Relaxed surfaces of SrPdCu (Imma)

Miller indices refer to the conventional cell with roughly a = 5.4 Å, b = 5.8 Å, c = 7.8 Å. A slab's termination, or an adsorbate's site, needn't be the most stable one. Unless it was free, the lattice is the bulk crystal's, which may come from another functional.

A (011) slab (8 Cu, 8 Pd and 8 Sr atoms), relaxed in r2SCAN:
24
Lattice="5.289 0 0 0 9.5964 0 0 0 24.5784" pbc="T T F"
Sr 2.644 8.009 8.004
Pd 0 0.035 8.063
Sr 0 3.027 8.087
Pd 2.644 3.149 10.015
Cu 1.32 5.447 10.046
Cu 3.969 5.447 10.046
Pd 0 7.794 10.011
Cu 1.364 0.717 10.06
Cu 3.925 0.717 10.06
Sr 2.644 7.813 11.638
Sr 0 3.023 11.66
Pd 2.644 1.408 12.28
Pd 0 6.191 12.298
Sr 2.644 4.577 12.918
Sr 0 9.383 12.941
Cu 1.325 2.152 14.532
Cu 3.964 2.152 14.532
Cu 1.28 6.883 14.518
Cu 4.009 6.883 14.518
Pd 0 4.45 14.563
Pd 2.644 9.402 14.567
Sr 2.644 4.572 16.491
Pd 2.644 7.565 16.515
Sr 0 9.187 16.575

A (011) slab with S added as an adsorbate (16 Cu, 16 Pd, 1 S and 16 Sr atoms), relaxed in r2SCAN with the first 26 atoms held:
49
Lattice="-10.578 0 0 -5.289 -9.5964 0 0 0 24.5784" pbc="T T F"
Pd -10.578 -9.562 6.813
Pd -5.289 -9.562 6.813
Sr -10.578 -6.569 6.837
Sr -5.289 -6.569 6.837
Sr -7.933 -1.588 6.754
Sr -2.644 -1.588 6.754
Cu -14.503 -8.879 8.81
Cu -11.942 -8.879 8.81
Cu -9.214 -8.879 8.81
Cu -6.653 -8.879 8.81
Pd -13.222 -6.447 8.765
Pd -7.933 -6.447 8.765
Cu -11.898 -4.149 8.796
Cu -9.258 -4.149 8.796
Cu -6.609 -4.149 8.796
Cu -3.969 -4.149 8.796
Pd -10.578 -1.802 8.761
Pd -5.289 -1.802 8.761
Sr -10.578 -6.573 10.41
Sr -5.289 -6.573 10.41
Sr -7.933 -1.783 10.388
Sr -2.644 -1.783 10.388
Pd -13.222 -8.188 11.03
Pd -7.933 -8.188 11.03
Pd -10.578 -3.405 11.048
Pd -5.289 -3.405 11.048
Sr -13.204 -5.01 11.655
Sr -7.952 -5.01 11.655
Sr -10.578 -0.241 11.673
Sr -5.289 -0.22 11.659
Cu -6.589 -2.686 13.245
Cu -3.989 -2.686 13.245
Cu -14.394 -7.515 13.315
Cu -11.856 -7.466 13.274
Cu -9.3 -7.466 13.274
Cu -6.762 -7.515 13.315
Pd -10.578 -5.141 13.317
Pd -5.289 -5.035 13.285
Cu -11.855 -2.719 13.272
Cu -9.301 -2.719 13.272
Pd -7.896 -0.27 13.284
Pd -2.682 -0.27 13.284
S -5.289 -6.845 14.983
Sr -13.218 -5.045 15.276
Sr -7.937 -5.045 15.276
Pd -7.936 -2.058 15.286
Pd -2.642 -2.058 15.286
Sr -10.578 -0.388 15.349
Sr -5.289 -0.448 15.325

A (011) slab with S added as an adsorbate (16 Cu, 16 Pd, 1 S and 16 Sr atoms), relaxed in r2SCAN with the first 26 atoms held:
49
Lattice="-10.578 0 0 -5.289 -9.5964 0 0 0 24.5784" pbc="T T F"
Pd -10.578 -9.562 6.813
Pd -5.289 -9.562 6.813
Sr -10.578 -6.569 6.837
Sr -5.289 -6.569 6.837
Sr -7.933 -1.588 6.754
Sr -2.644 -1.588 6.754
Cu -14.503 -8.879 8.81
Cu -11.942 -8.879 8.81
Cu -9.214 -8.879 8.81
Cu -6.653 -8.879 8.81
Pd -13.222 -6.447 8.765
Pd -7.933 -6.447 8.765
Cu -11.898 -4.149 8.796
Cu -9.258 -4.149 8.796
Cu -6.609 -4.149 8.796
Cu -3.969 -4.149 8.796
Pd -10.578 -1.802 8.761
Pd -5.289 -1.802 8.761
Sr -10.578 -6.573 10.41
Sr -5.289 -6.573 10.41
Sr -7.933 -1.783 10.388
Sr -2.644 -1.783 10.388
Pd -13.222 -8.188 11.03
Pd -7.933 -8.188 11.03
Pd -10.578 -3.405 11.048
Pd -5.289 -3.405 11.048
Sr -13.253 -5.029 11.66
Sr -10.597 -0.199 11.724
Sr -5.299 -0.218 11.677
Sr -7.923 -5.044 11.901
Pd -10.683 -5.19 13.219
Cu -11.844 -2.716 13.199
Cu -9.272 -2.611 13.209
Cu -14.551 -7.481 13.284
Cu -11.932 -7.476 13.306
Cu -9.314 -7.497 13.296
Cu -6.586 -7.508 13.278
Pd -5.228 -5.168 13.255
Cu -6.518 -2.703 13.258
Cu -4.01 -2.668 13.255
Pd -7.945 -0.195 13.324
Pd -2.716 -0.225 13.32
Pd -2.551 -2.1 15.238
Pd -7.842 -2.027 15.247
Sr -2.793 -5.07 15.315
Sr -5.218 -0.376 15.319
Sr -10.557 -0.637 15.508
Sr -9.36 -4.497 15.727
S -11.674 -3.182 16.813
